Relaxed crystal structures

K2CdPb (Cmcm), relaxed in r2SCAN:
{"group": "Cmcm", "cell": {"a": 11.027, "b": 8.647, "c": 6.504}, "sites": [["Cd", "4a", 0, 0, 0], ["K", "8g", 0.1736, 0.354, 0.25], ["Pb", "4c", 0, 0.7285, 0.25]]}

Na2CdPb (Cmcm), relaxed in r2SCAN:
{"group": "Cmcm", "cell": {"a": 9.68, "b": 8.11, "c": 5.915}, "sites": [["Cd", "4a", 0, 0, 0], ["Na", "8g", 0.1804, 0.3453, 0.25], ["Pb", "4c", 0, 0.6926, 0.25]]}

K2HgPb (Cmcm), relaxed in r2SCAN:
{"group": "Cmcm", "cell": {"a": 10.976, "b": 8.403, "c": 6.698}, "sites": [["Hg", "4a", 0, 0, 0], ["K", "8g", 0.1735, 0.3427, 0.25], ["Pb", "4c", 0, 0.7222, 0.25]]}

Rb2CdPb (Cmcm), relaxed in r2SCAN:
{"group": "Cmcm", "cell": {"a": 11.533, "b": 8.8, "c": 6.792}, "sites": [["Cd", "4a", 0, 0, 0], ["Rb", "8g", 0.1711, 0.3527, 0.25], ["Pb", "4c", 0, 0.7397, 0.25]]}

K2CdGe (Cmcm), relaxed in r2SCAN:
{"group": "Cmcm", "cell": {"a": 10.519, "b": 8.155, "c": 6.269}, "sites": [["Cd", "4a", 0, 0, 0], ["K", "8g", 0.1706, 0.361, 0.25], ["Ge", "4c", 0, 0.7449, 0.25]]}

Na2CdGe (Cmcm), relaxed in r2SCAN:
{"group": "Cmcm", "cell": {"a": 9.204, "b": 7.614, "c": 5.787}, "sites": [["Cd", "4a", 0, 0, 0], ["Na", "8g", 0.1759, 0.3583, 0.25], ["Ge", "4c", 0, 0.7139, 0.25]]}

Na2ZnGe (Cmcm), relaxed in r2SCAN:
{"group": "Cmcm", "cell": {"a": 9.147, "b": 7.385, "c": 5.433}, "sites": [["Zn", "4a", 0, 0, 0], ["Na", "8g", 0.1743, 0.3579, 0.25], ["Ge", "4c", 0, 0.7316, 0.25]]}

Na2ZnSi (Cmcm), relaxed in r2SCAN:
{"group": "Cmcm", "cell": {"a": 9.115, "b": 7.318, "c": 5.417}, "sites": [["Zn", "4a", 0, 0, 0], ["Na", "8g", 0.1736, 0.3587, 0.25], ["Si", "4c", 0, 0.7377, 0.25]]}

K2MgPb (Cmcm), relaxed in r2SCAN:
{"group": "Cmcm", "cell": {"a": 11.11, "b": 8.805, "c": 6.539}, "sites": [["Mg", "4a", 0, 0, 0], ["K", "8g", 0.1717, 0.3621, 0.25], ["Pb", "4c", 0, 0.7372, 0.25]]}

Na2BeSi (Cmcm), relaxed in r2SCAN:
{"group": "Cmcm", "cell": {"a": 9.057, "b": 7.074, "c": 5.18}, "sites": [["Be", "4a", 0, 0, 0], ["Na", "8g", 0.1714, 0.3575, 0.25], ["Si", "4c", 0, 0.7573, 0.25]]}
